Relaxed point defects in Te3Bi3As (R3m)

Each is one defect in a periodic cell, named by the atoms that it adds and removes. Nearby atoms may have rearranged, and its site needn't be the most stable one. Unless it was free, the lattice is the bulk crystal's, which may come from another functional.

One Te vacancy (As7Bi21Te20, charge +2), relaxed in r2SCAN+rVV10:
48
Lattice="-10.8309 3.7519 0 -2.1662 11.2558 0 0 -5.0026 -13.9944" pbc="T T T"
Te -2.139 -1.3 -13.969
Te -8.687 2.456 -13.957
Te -4.296 2.55 -13.99
Te -6.463 6.243 -13.955
Te -10.866 6.298 -13.987
Bi -4.331 -0.005 -12.114
Bi -10.793 3.754 -12.026
Bi -6.515 3.756 -11.987
Bi -8.68 7.479 -12.022
Bi -4.334 7.492 -11.856
Bi -8.626 -0.001 -11.801
Bi -2.176 3.697 -11.793
Te -2.164 1.232 -10.154
Te -8.636 5.013 -10.177
Te -6.445 8.753 -10.217
Te -6.455 1.217 -10.135
Te -10.795 1.3 -10.109
Te -4.347 4.976 -10.068
Te -10.761 8.726 -10.077
Bi -2.18 -1.285 -7.559
Bi -8.694 2.495 -7.577
Bi -4.336 2.503 -7.596
Bi -10.856 6.238 -7.599
Bi -6.516 6.236 -7.567
Bi -2.168 6.236 -7.594
Bi -8.686 9.985 -7.547
As -4.314 0.006 -6.183
As -6.494 3.742 -6.193
As -2.139 3.746 -6.184
As -10.842 3.751 -6.168
As -8.668 7.488 -6.154
As -4.317 7.484 -6.168
As -10.823 11.249 -6.182
Te -2.227 1.272 -3.959
Te -8.644 5.039 -3.981
Te -4.352 4.987 -3.861
Te -2.2 8.725 -3.934
Te -10.84 8.767 -3.901
Te -6.533 8.777 -3.907
Te -6.554 1.256 -3.829
Bi -10.805 6.256 -2.266
Bi -4.339 10.03 -2.257
Bi -8.699 2.561 -2.215
Bi -4.328 2.514 -2.09
Bi -6.469 6.258 -2.128
Bi -2.176 6.258 -2.108
Bi -8.665 10.003 -2.038
Te -6.547 3.757 -0.001

One Te vacancy (As7Bi21Te20, charge -2), loosely relaxed in r2SCAN+rVV10:
48
Lattice="-10.8309 3.7519 0 -2.1662 11.2558 0 0 -5.0026 -13.9944" pbc="T T T"
Te -6.515 -1.298 -13.879
Te -2.185 -1.305 -13.922
Te -4.332 2.439 -13.876
Te -8.669 2.467 -13.908
Te -10.835 6.199 -13.904
Te -6.441 6.188 -13.935
Te -2.212 6.201 -13.92
Bi -8.692 -0.104 -12.01
Bi -4.36 -0.011 -11.956
Bi -6.51 3.692 -11.961
Bi -8.592 7.444 -11.981
Bi -10.847 3.684 -11.905
Bi -2.152 3.73 -11.914
Bi -4.335 7.451 -11.912
Te -6.477 1.197 -10.078
Te -2.138 1.207 -10.091
Te -8.637 4.923 -10.087
Te -4.309 4.95 -10.09
Te -10.806 8.697 -10.115
Te -6.475 8.673 -10.064
Te -10.807 1.167 -10.046
Bi -2.177 -1.311 -7.608
Bi -8.661 2.374 -7.552
Bi -4.378 2.351 -7.595
Bi -10.76 6.125 -7.584
Bi -6.511 6.163 -7.556
Bi -8.699 9.861 -7.557
Bi -2.18 6.182 -7.485
As -4.34 -0.119 -6.169
As -6.483 3.634 -6.158
As -10.8 3.655 -6.178
As -4.288 7.47 -6.166
As -2.114 3.472 -6.12
As -8.618 7.406 -6.08
As -10.82 11.12 -6.12
Bi -2.202 1.365 -4.174
Te -6.513 1.231 -3.853
Te -4.361 5.072 -3.866
Te -8.676 4.978 -3.816
Te -10.851 8.773 -3.829
Te -6.408 8.817 -3.767
Te -2.32 8.866 -3.73
Bi -4.238 2.497 -2.224
Bi -10.922 6.195 -2.17
Bi -8.74 2.443 -2.131
Bi -6.472 6.341 -2.111
Bi -2.176 6.371 -2.141
Bi -8.554 9.989 -2.131

One As vacancy (As6Bi21Te21, charge +1), relaxed in r2SCAN+rVV10:
48
Lattice="-10.8309 3.7519 0 -2.1662 11.2558 0 0 -5.0026 -13.9944" pbc="T T T"
Te -6.484 -1.254 -13.961
Te -2.16 -1.227 -13.952
Te -8.691 2.511 -13.972
Te -4.333 2.511 -13.959
Te -10.815 6.265 -13.976
Te -6.517 6.269 -13.94
Te -2.171 6.26 -13.938
Bi -8.656 0.028 -11.975
Bi -4.315 -0.004 -11.955
Bi -2.175 3.741 -11.973
Bi -6.512 3.738 -11.947
Bi -10.803 3.778 -11.938
Bi -8.643 7.523 -11.925
Bi -4.322 7.511 -11.946
Te -10.797 1.273 -10.152
Te -4.324 4.995 -10.164
Te -6.464 1.249 -10.133
Te -2.11 1.211 -10.056
Te -10.849 8.816 -10.054
Te -6.474 8.774 -10.137
Te -8.584 5.041 -10.032
Bi -2.142 -1.17 -7.654
Bi -6.6 6.179 -7.678
Bi -2.045 6.199 -7.722
Bi -8.709 2.444 -7.627
Bi -4.359 2.535 -7.614
Bi -10.854 6.278 -7.619
Bi -8.611 9.998 -7.611
As -10.841 3.767 -6.266
As -2.143 3.791 -6.252
As -4.247 0.029 -6.222
As -6.55 3.749 -6.235
As -8.629 7.498 -6.248
As -10.824 11.194 -6.241
Te -2.198 1.224 -3.919
Te -6.531 1.259 -3.887
Te -8.7 5.015 -3.918
Te -4.369 5.027 -3.869
Te -10.867 8.741 -3.891
Te -6.497 8.736 -3.927
Te -2.214 8.73 -3.878
Bi -8.669 9.989 -2.159
Bi -8.665 2.514 -2.147
Bi -4.319 2.507 -2.142
Bi -10.842 6.239 -2.15
Bi -2.158 6.245 -2.095
Bi -6.521 6.256 -2.142
Bi -4.333 10.003 -2.128

One As vacancy (As6Bi21Te21, charge -1, atomic moments summing to 1.4 μB), loosely relaxed in r2SCAN+rVV10:
48
Lattice="-10.8309 3.7519 0 -2.1662 11.2558 0 0 -5.0026 -13.9944" pbc="T T T"
Te -6.492 -1.249 -13.988
Te -2.138 -1.221 -13.969
Te -4.349 2.504 -13.984
Te -2.163 6.234 -13.981
Te -6.515 6.27 -13.962
Bi -8.677 -0.009 -11.967
Bi -4.303 -0.005 -11.961
Bi -6.53 3.764 -11.953
Bi -4.321 7.503 -11.975
Bi -2.168 3.684 -11.941
Bi -10.744 3.799 -11.894
Bi -8.688 7.537 -11.886
Te -6.47 1.249 -10.162
Te -4.315 4.999 -10.174
Te -6.47 8.762 -10.151
Te -2.113 1.185 -10.051
Te -10.803 1.267 -10.147
Te -10.868 8.8 -10.056
Te -8.531 5.076 -10
Bi -2.177 -1.265 -7.575
Bi -8.695 2.461 -7.627
Bi -4.357 2.535 -7.627
Bi -2.168 6.242 -7.602
Bi -10.826 6.262 -7.637
Bi -6.45 6.271 -7.59
Bi -8.634 10.004 -7.623
As -10.846 3.768 -6.267
As -2.13 3.764 -6.26
As -4.277 0.039 -6.229
As -6.526 3.771 -6.237
As -8.607 7.498 -6.248
As -10.82 11.205 -6.244
Te -6.5 8.74 -3.953
Te -2.209 1.229 -3.924
Te -6.523 1.253 -3.887
Te -8.713 5.016 -3.94
Te -4.358 5.023 -3.893
Te -10.864 8.749 -3.882
Te -2.234 8.735 -3.893
Bi -8.674 2.513 -2.168
Bi -6.506 6.254 -2.179
Bi -4.322 2.514 -2.129
Bi -10.844 6.232 -2.142
Bi -2.158 6.263 -2.081
Bi -8.676 9.985 -2.141
Bi -4.361 10.016 -2.129
Te -8.691 7.502 0.001
Te -10.828 11.259 -0.03

One As vacancy (As6Bi21Te21, charge -2, atomic moments summing to 0.7 μB), relaxed in r2SCAN+rVV10:
48
Lattice="-10.8309 3.7519 0 -2.1662 11.2558 0 0 -5.0026 -13.9944" pbc="T T T"
Te -2.135 -1.212 -13.97
Te -2.173 6.206 -13.984
Te -6.509 6.299 -13.969
Bi -8.677 -0.021 -11.978
Bi -6.542 3.776 -11.953
Bi -4.312 7.509 -11.974
Bi -4.293 0.004 -11.945
Bi -2.183 3.629 -11.918
Bi -10.728 3.815 -11.875
Bi -8.675 7.538 -11.883
Te -6.478 1.255 -10.173
Te -4.314 4.997 -10.174
Te -10.792 1.272 -10.142
Te -10.876 8.787 -10.083
Te -6.455 8.771 -10.142
Te -2.113 1.117 -9.998
Te -8.502 5.1 -9.974
Bi -2.148 -1.32 -7.583
Bi -8.691 2.468 -7.627
Bi -4.357 2.514 -7.636
Bi -10.816 6.264 -7.639
Bi -2.189 6.251 -7.59
Bi -8.641 9.996 -7.625
Bi -6.423 6.286 -7.547
As -2.14 3.75 -6.258
As -10.847 3.773 -6.262
As -4.266 0.009 -6.247
As -6.521 3.755 -6.233
As -8.614 7.503 -6.226
As -10.82 11.209 -6.246
Te -6.509 8.763 -3.963
Te -6.517 1.257 -3.892
Te -2.216 1.251 -3.939
Te -8.726 5.014 -3.947
Te -4.363 5.045 -3.913
Te -10.86 8.748 -3.864
Te -2.252 8.74 -3.916
Bi -8.682 2.512 -2.182
Bi -6.509 6.261 -2.209
Bi -4.319 2.529 -2.138
Bi -10.849 6.22 -2.118
Bi -2.155 6.282 -2.071
Bi -8.677 9.992 -2.127
Bi -4.367 10.021 -2.138
Te -6.493 3.764 -0.008
Te -8.699 7.51 -0.009
Te -4.37 7.517 -0.01
Te -10.842 11.267 -0.049

One Bi vacancy (As7Bi20Te21, charge -3), relaxed in r2SCAN+rVV10:
48
Lattice="-10.8309 3.7519 0 -2.1662 11.2558 0 0 -5.0026 -13.9944" pbc="T T T"
Te -2.161 -1.285 -13.991
Te -6.503 -1.239 -13.98
Te -8.656 2.491 -13.954
Te -4.336 2.498 -13.958
Te -10.837 6.257 -13.984
Te -6.448 6.277 -13.98
Te -2.216 6.276 -13.962
Bi -4.326 -0.11 -11.897
Bi -8.776 0.013 -11.901
Bi -10.857 3.659 -11.947
Bi -6.41 3.813 -11.903
Bi -2.247 3.815 -11.925
Bi -8.555 7.532 -11.944
Te -10.889 1.218 -10.179
Te -2.151 1.238 -10.157
Te -8.639 5.013 -10.157
Te -4.309 5.118 -10.19
Te -6.382 8.68 -10.202
Te -6.477 1.255 -10.143
Te -10.808 8.744 -10.144
Bi -8.708 2.471 -7.688
Bi -4.341 2.52 -7.657
Bi -8.637 9.992 -7.672
Bi -2.183 -1.241 -7.612
Bi -2.171 6.249 -7.627
Bi -10.846 6.257 -7.611
Bi -6.504 6.26 -7.643
As -4.308 0.014 -6.198
As -10.806 3.761 -6.21
As -6.485 3.758 -6.24
As -2.149 3.774 -6.198
As -8.647 7.522 -6.218
As -4.313 7.515 -6.207
As -10.809 11.246 -6.244
Te -2.188 1.244 -3.864
Te -8.699 4.979 -3.866
Te -4.369 4.977 -3.89
Te -2.192 8.723 -3.875
Te -6.543 8.768 -3.884
Te -6.544 1.258 -3.834
Te -10.844 8.754 -3.843
Bi -6.504 6.252 -2.153
Bi -4.358 2.487 -2.105
Bi -10.836 6.261 -2.072
Bi -4.326 9.981 -2.124
Bi -8.762 2.508 -2.014
Bi -2.148 6.171 -2.039
Bi -8.615 10.071 -2.002

One interstitial Te atom (As7Bi21Te22, charge -2), relaxed in r2SCAN+rVV10:
50
Lattice="-10.8309 3.7519 0 -2.1662 11.2558 0 0 -5.0026 -13.9944" pbc="T T T"
Te -4.343 2.503 -13.988
Te -8.624 2.562 -13.967
Te -6.453 6.193 -13.953
Bi -2.209 4.122 -12.189
Bi -8.379 0.007 -12.091
Bi -8.861 7.241 -12.045
Bi -4.178 0.109 -11.863
Bi -10.913 3.8 -11.944
Bi -6.485 3.763 -11.917
Bi -4.439 7.631 -11.876
Te -2.155 1.918 -10.336
Te -10.761 8.776 -10.28
Te -6.949 8.411 -10.234
Te -2.047 -1.187 -10.113
Te -10.325 0.787 -10.08
Te -6.355 1.242 -10.087
Te -8.717 4.835 -10.053
Te -4.315 5.1 -10.137
Bi -8.669 2.452 -7.586
Bi -10.824 6.249 -7.569
Bi -6.531 6.183 -7.581
Bi -8.698 9.977 -7.559
Bi -4.333 2.461 -7.528
Bi -2.191 6.198 -7.538
Bi -2.227 -1.342 -7.097
As -6.479 3.727 -6.151
As -8.652 7.484 -6.155
As -2.136 3.7 -6.141
As -10.728 3.789 -6.097
As -10.82 11.234 -6.141
As -4.474 0.037 -6.023
As -4.343 7.282 -6.034
Te -10.869 8.852 -3.984
Te -6.558 1.236 -3.893
Te -2.146 1.245 -3.907
Te -4.45 4.9 -3.92
Te -8.68 5.018 -3.936
Te -2.183 8.804 -3.89
Te -6.537 8.739 -3.833
Bi -2.228 6.242 -2.223
Bi -10.848 6.354 -2.212
Bi -8.709 10.041 -2.15
Bi -8.695 2.546 -2.14
Bi -4.331 2.485 -2.142
Bi -6.544 6.21 -2.108
Bi -4.32 10.03 -2.102
Te -11.042 11.258 -0.164
Te -2.162 3.782 -0.111
Te -10.771 4.05 -0.142
Te -6.345 3.587 -0.003

One interstitial As atom (As8Bi21Te21, charge +1), relaxed in r2SCAN+rVV10:
50
Lattice="-10.8309 3.7519 0 -2.1662 11.2558 0 0 -5.0026 -13.9944" pbc="T T T"
Te -6.494 -1.24 -13.989
Te -2.177 -1.243 -13.955
Te -8.674 2.523 -13.964
Te -6.492 6.2 -13.95
Bi -8.625 0.015 -11.973
Bi -4.333 -0.004 -11.981
Bi -10.803 3.801 -11.993
Bi -2.187 3.831 -12.007
Bi -8.609 7.484 -11.975
Bi -4.308 7.511 -11.964
Bi -6.492 3.71 -11.901
Te -10.782 1.31 -10.218
Te -2.147 1.368 -10.216
Te -10.75 8.774 -10.179
Te -6.458 8.792 -10.186
Te -6.462 1.223 -10.097
Te -8.63 5.008 -10.126
Te -4.304 4.987 -10.145
Bi -2.05 -0.78 -7.743
Bi -1.777 6.074 -7.666
As -4.073 7.682 -7.74
Bi -8.699 2.431 -7.587
Bi -10.851 6.332 -7.564
Bi -8.592 9.98 -7.584
Bi -4.405 2.521 -7.547
Bi -6.723 6.102 -7.317
As -4.259 0.017 -6.164
As -10.744 3.864 -6.157
As -6.61 3.563 -6.058
As -2.173 3.732 -6.101
As -8.801 7.556 -6.06
As -10.702 11.214 -6.142
As -4.843 7.176 -5.529
Te -2.192 1.281 -3.896
Te -8.703 5.02 -3.877
Te -2.199 8.716 -3.902
Te -10.886 8.777 -3.862
Te -6.505 1.211 -3.84
Te -4.379 4.879 -3.77
Te -6.567 8.826 -3.836
Bi -8.66 2.493 -2.149
Bi -6.525 6.24 -2.094
Bi -2.189 6.25 -2.095
Bi -10.844 6.275 -2.133
Bi -4.29 10.012 -2.136
Bi -4.301 2.361 -2.018
Bi -8.747 10.005 -2.045
Te -10.818 3.802 -0.027
Te -4.341 7.541 -0.005
Te -10.843 11.314 -0.005

One interstitial As atom (As8Bi21Te21, charge +3), loosely relaxed in r2SCAN+rVV10:
50
Lattice="-10.8309 3.7519 0 -2.1662 11.2558 0 0 -5.0026 -13.9944" pbc="T T T"
Te -6.523 -1.263 -13.93
Te -2.188 -1.253 -13.929
Te -8.655 2.516 -13.914
Te -4.351 2.545 -13.944
Te -10.832 6.186 -13.918
Te -6.488 6.284 -13.932
Te -12.967 10.014 -13.897
Bi -8.668 0 -11.89
Bi -4.383 -0.023 -11.945
Bi -10.836 3.682 -11.858
Bi -2.104 3.722 -11.91
Bi -6.517 3.818 -11.936
Bi -8.659 7.488 -11.911
Bi -4.304 7.515 -11.879
Te -2.181 1.213 -10.107
Te -6.472 1.318 -10.123
Te -8.65 5.005 -10.108
Te -4.261 4.989 -10.107
Te -10.802 8.771 -10.108
Te -6.478 8.777 -10.125
Te -10.785 1.223 -10.031
Bi -11.13 6.101 -7.669
Bi -6.181 6.082 -7.672
Bi -8.66 10.372 -7.698
Bi -2.19 -1.288 -7.554
Bi -8.693 2.557 -7.559
Bi -4.336 2.51 -7.53
Bi -2.127 6.248 -7.547
As -8.641 7.518 -7.233
As -4.293 0.026 -6.13
As -10.868 3.718 -6.129
As -6.452 3.765 -6.118
As -2.182 3.764 -6.11
As -4.252 7.483 -6.121
As -10.792 11.343 -6.141
As -8.703 7.459 -4.889
Te -6.534 1.223 -3.818
Te -2.174 1.278 -3.833
Te -4.394 4.997 -3.829
Te -2.207 8.739 -3.806
Te -10.911 8.808 -3.765
Te -6.44 8.764 -3.764
Te -8.719 4.874 -3.733
Bi -4.343 2.494 -2.099
Bi -8.658 2.333 -1.987
Bi -10.879 6.249 -1.99
Bi -6.494 6.211 -1.986
Bi -2.312 6.263 -1.994
Bi -8.622 10.016 -2.015
Bi -4.231 10.093 -2.035

One interstitial As atom (As8Bi21Te21, charge -1), relaxed in r2SCAN+rVV10:
50
Lattice="-10.8309 3.7519 0 -2.1662 11.2558 0 0 -5.0026 -13.9944" pbc="T T T"
Te -6.494 6.2 -13.986
Te -4.308 2.422 -13.931
Bi -2.141 3.93 -12.155
Bi -8.506 0.024 -12.063
Bi -10.779 3.631 -12.07
Bi -4.323 -0.2 -11.973
Bi -6.485 3.726 -11.973
Bi -8.719 7.407 -11.988
Bi -4.331 7.513 -12.041
As -2.08 -0.141 -10.31
Te -10.675 1.104 -10.234
Te -4.341 5.109 -10.234
Te -6.562 8.542 -10.175
Te -10.74 8.85 -10.242
Te -6.373 1.24 -10.136
Te -8.729 4.94 -10.148
Te -2.349 2.293 -9.7
Bi -8.726 2.447 -7.604
Bi -6.512 6.172 -7.55
Bi -2.186 6.158 -7.568
Bi -8.675 9.948 -7.579
Bi -2.23 -1.344 -7.501
Bi -10.789 6.243 -7.515
Bi -4.471 2.452 -7.375
As -10.844 3.717 -6.193
As -10.834 11.199 -6.194
As -4.383 -0.078 -6.102
As -6.663 3.747 -6.098
As -2.149 3.714 -6.084
As -4.307 7.381 -6.125
As -8.563 7.493 -6.121
Te -10.843 8.768 -3.964
Te -6.549 1.213 -3.926
Te -2.169 1.175 -3.916
Te -4.336 4.909 -3.92
Te -8.677 4.957 -3.933
Te -6.52 8.689 -3.938
Te -2.246 8.687 -3.916
Bi -4.334 2.445 -2.176
Bi -8.686 2.482 -2.173
Bi -6.491 6.195 -2.187
Bi -2.178 6.213 -2.177
Bi -10.834 6.272 -2.234
Bi -8.65 9.972 -2.19
Bi -4.343 9.942 -2.148
Te -6.517 3.624 -0.113
Te -2.174 3.721 -0.098
Te -10.799 3.856 -0.107
Te -8.544 7.459 -0.11
Te -10.878 11.209 -0.031

One interstitial As atom (As8Bi21Te21, charge -3), relaxed in r2SCAN+rVV10:
50
Lattice="-10.8309 3.7519 0 -2.1662 11.2558 0 0 -5.0026 -13.9944" pbc="T T T"
Te -6.368 -1.391 -13.992
Te -8.631 2.531 -13.97
Te -6.475 6.213 -13.962
Bi -8.419 -0.004 -12.057
Bi -2.217 4.065 -12.139
Bi -8.817 7.273 -11.997
Bi -6.493 3.75 -11.925
Bi -4.148 0.041 -11.782
Bi -10.985 3.755 -11.842
Bi -4.37 7.689 -11.797
As -2.107 -1.227 -10.358
Te -2.168 1.842 -10.245
Te -10.773 8.773 -10.247
Te -10.406 0.873 -10.068
Te -6.391 1.24 -10.065
Te -4.324 5.06 -10.108
Te -6.911 8.415 -10.112
Te -8.704 4.84 -10.031
Bi -8.651 2.462 -7.568
Bi -6.535 6.175 -7.586
Bi -2.182 6.212 -7.569
Bi -10.815 6.257 -7.568
Bi -8.708 9.982 -7.569
Bi -4.337 2.479 -7.531
Bi -2.203 -1.3 -7.392
As -2.131 3.722 -6.152
As -10.771 3.769 -6.152
As -8.643 7.489 -6.154
As -4.407 0.004 -6.114
As -6.477 3.725 -6.119
As -4.333 7.38 -6.14
As -10.824 11.243 -6.133
Te -10.855 8.838 -3.961
Te -6.548 1.235 -3.892
Te -2.164 1.241 -3.915
Te -4.428 4.938 -3.916
Te -8.678 5.006 -3.931
Te -6.527 8.738 -3.852
Te -2.2 8.813 -3.904
Bi -2.209 6.246 -2.211
Bi -10.861 6.335 -2.208
Bi -8.695 2.519 -2.122
Bi -4.323 2.503 -2.143
Bi -6.561 6.22 -2.105
Bi -8.67 10.044 -2.116
Bi -4.328 10.009 -2.09
Te -2.151 3.801 -0.148
Te -10.786 4.001 -0.115
Te -10.995 11.278 -0.13
Te -4.327 7.522 -0.007

One interstitial As atom (As8Bi21Te21, charge +2, atomic moments summing to 0.6 μB), loosely relaxed in r2SCAN+rVV10:
50
Lattice="-10.8309 3.7519 0 -2.1662 11.2558 0 0 -5.0026 -13.9944" pbc="T T T"
Te -6.495 -1.24 -13.986
Te -2.167 -1.236 -13.963
Te -8.663 2.506 -13.966
Te -6.493 6.206 -13.942
Bi -8.631 0.019 -11.964
Bi -4.34 -0.001 -11.992
Bi -10.804 3.795 -11.988
Bi -2.188 3.828 -12
Bi -8.614 7.479 -11.983
Bi -4.308 7.518 -11.968
Bi -6.498 3.711 -11.903
Te -10.778 1.315 -10.212
Te -2.144 1.343 -10.2
Te -4.302 4.998 -10.155
Te -10.765 8.76 -10.166
Te -6.471 8.808 -10.19
Te -6.458 1.229 -10.104
Te -8.626 5.019 -10.122
Bi -2.088 -0.78 -7.754
As -4.169 7.63 -7.771
Bi -1.786 6.066 -7.692
Bi -8.681 2.443 -7.588
Bi -4.39 2.533 -7.562
Bi -10.835 6.31 -7.565
Bi -8.605 9.992 -7.594
Bi -6.715 6.102 -7.307
As -4.268 0.047 -6.182
As -10.757 3.829 -6.169
As -10.721 11.214 -6.156
As -2.148 3.75 -6.133
As -8.796 7.583 -6.079
As -6.572 3.548 -6.045
As -4.8 7.2 -5.507
Te -2.192 1.276 -3.879
Te -8.7 5.012 -3.872
Te -2.194 8.724 -3.89
Te -6.51 1.211 -3.84
Te -4.361 4.868 -3.774
Te -10.876 8.775 -3.85
Te -6.572 8.822 -3.826
Bi -8.655 2.503 -2.141
Bi -6.524 6.24 -2.094
Bi -10.841 6.266 -2.127
Bi -2.185 6.255 -2.082
Bi -4.292 10.006 -2.124
Bi -4.3 2.371 -2.014
Bi -8.741 10.007 -2.034
Te -10.821 3.797 -0.008
Te -4.34 7.549 -0.007
Te -10.842 11.309 -0.001

One interstitial Bi atom (As7Bi22Te21, charge +5), loosely relaxed in r2SCAN+rVV10:
50
Lattice="-10.8309 3.7519 0 -2.1662 11.2558 0 0 -5.0026 -13.9944" pbc="T T T"
Te -2.208 -1.239 -13.957
Te -8.649 2.502 -13.961
Te -4.32 2.525 -13.991
Te -6.515 -1.33 -13.924
Te -10.82 -1.217 -13.941
Te -10.828 6.195 -13.931
Te -6.52 6.235 -13.941
Bi -4.355 0.072 -11.994
Bi -6.475 3.755 -11.977
Bi -2.105 3.8 -11.99
Bi -4.348 7.496 -11.989
Bi -8.67 0.019 -11.871
Bi -10.956 3.692 -11.921
Bi -8.656 7.405 -11.879
Te -8.701 4.919 -10.166
Te -4.272 5.002 -10.191
Te -6.484 8.821 -10.21
Te -10.826 1.226 -10.109
Te -6.462 1.296 -10.134
Te -2.165 1.29 -10.15
Te -10.81 8.761 -10.125
Bi -6.494 6.313 -8.17
Bi -2.175 -1.125 -7.686
Bi -2.075 6.215 -7.671
Bi -8.65 10.162 -7.697
Bi -8.73 2.519 -7.64
Bi -4.286 2.61 -7.589
Bi -10.852 6.175 -7.644
As -4.33 7.547 -6.553
As -6.487 3.886 -6.453
As -8.62 7.582 -6.534
As -4.306 0.082 -6.24
As -10.834 3.755 -6.173
As -2.109 3.771 -6.203
As -10.8 11.298 -6.24
Bi -6.45 6.517 -4.926
Te -6.485 9.358 -4.005
Te -6.591 1.319 -3.86
Te -2.122 1.29 -3.854
Te -2.224 8.708 -3.874
Te -10.8 8.762 -3.891
Te -4.137 4.805 -3.843
Te -8.804 4.883 -3.679
Bi -4.34 2.41 -2.074
Bi -2.134 6.227 -2.095
Bi -10.886 6.346 -2.07
Bi -8.695 10.075 -2.12
Bi -4.227 10.074 -2.086
Bi -8.753 2.365 -2.025
Bi -6.59 6.098 -1.63

One interstitial Bi atom (As7Bi22Te21, charge +3), loosely relaxed in r2SCAN+rVV10:
50
Lattice="-10.8309 3.7519 0 -2.1662 11.2558 0 0 -5.0026 -13.9944" pbc="T T T"
Te -6.505 -1.276 -13.955
Te -2.218 -1.24 -13.961
Te -8.665 2.536 -13.955
Te -4.304 2.542 -13.975
Te -10.796 -1.19 -13.935
Te -10.825 6.244 -13.913
Te -6.494 6.204 -13.931
Bi -4.374 0.057 -11.993
Bi -10.952 3.687 -11.973
Bi -6.485 3.74 -11.959
Bi -2.11 3.813 -11.952
Bi -4.337 7.491 -11.974
Bi -8.655 0.034 -11.895
Bi -8.654 7.486 -11.923
Te -2.156 1.292 -10.164
Te -8.716 4.949 -10.191
Te -4.258 5.01 -10.171
Te -6.456 8.832 -10.192
Te -10.818 1.238 -10.116
Te -6.448 1.289 -10.11
Te -10.784 8.782 -10.129
Bi -6.629 6.251 -8.231
Bi -2.19 -1.108 -7.652
Bi -8.802 2.461 -7.658
Bi -4.291 2.561 -7.658
Bi -10.921 6.199 -7.701
Bi -8.628 10.123 -7.675
Bi -2.077 6.218 -7.645
As -8.647 7.516 -6.553
As -6.543 3.852 -6.549
As -4.092 7.681 -6.286
As -4.307 0.097 -6.177
As -10.842 3.785 -6.195
As -2.105 3.758 -6.19
As -10.78 11.26 -6.193
Bi -6.358 6.449 -5.117
Te -6.595 1.296 -3.872
Te -2.158 1.287 -3.883
Te -2.23 8.716 -3.929
Te -10.825 8.778 -3.91
Te -6.51 9.151 -3.803
Te -4.199 4.81 -3.725
Te -8.766 4.927 -3.683
Bi -4.358 2.348 -2.053
Bi -8.744 2.399 -2.065
Bi -10.897 6.321 -2.094
Bi -2.124 6.254 -2.101
Bi -8.752 10.062 -2.073
Bi -4.221 10.073 -2.085
Bi -6.535 6.209 -1.75

One interstitial Bi atom (As7Bi22Te21, charge +4, atomic moments summing to 0.6 μB), loosely relaxed in r2SCAN+rVV10:
50
Lattice="-10.8309 3.7519 0 -2.1662 11.2558 0 0 -5.0026 -13.9944" pbc="T T T"
Te -2.206 -1.24 -13.958
Te -8.658 2.519 -13.962
Te -4.321 2.525 -13.991
Te -6.509 -1.335 -13.929
Te -10.815 -1.204 -13.945
Te -10.833 6.211 -13.928
Te -6.51 6.224 -13.939
Bi -4.357 0.057 -11.991
Bi -6.479 3.748 -11.966
Bi -2.11 3.807 -11.982
Bi -4.346 7.497 -11.988
Bi -8.665 0.022 -11.881
Bi -10.943 3.694 -11.923
Bi -8.656 7.423 -11.889
Te -2.163 1.295 -10.157
Te -8.695 4.921 -10.158
Te -4.271 5.008 -10.186
Te -6.482 8.819 -10.204
Te -10.82 1.224 -10.11
Te -6.457 1.286 -10.132
Te -10.802 8.765 -10.127
Bi -6.508 6.3 -8.144
Bi -2.182 -1.115 -7.693
Bi -10.867 6.179 -7.669
Bi -2.07 6.211 -7.667
Bi -8.645 10.138 -7.683
Bi -8.738 2.5 -7.641
Bi -4.297 2.613 -7.634
As -6.499 3.876 -6.452
As -8.625 7.559 -6.518
As -4.301 7.566 -6.528
As -4.302 0.11 -6.239
As -10.836 3.757 -6.187
As -2.102 3.76 -6.208
As -10.792 11.279 -6.211
Bi -6.421 6.53 -4.913
Te -6.495 9.343 -3.964
Te -6.597 1.314 -3.869
Te -2.132 1.296 -3.866
Te -2.231 8.707 -3.895
Te -10.807 8.773 -3.907
Te -4.147 4.804 -3.813
Te -8.804 4.889 -3.691
Bi -4.341 2.391 -2.069
Bi -2.128 6.233 -2.105
Bi -10.888 6.339 -2.085
Bi -8.718 10.07 -2.106
Bi -4.227 10.072 -2.088
Bi -8.754 2.374 -2.044
Bi -6.579 6.123 -1.644
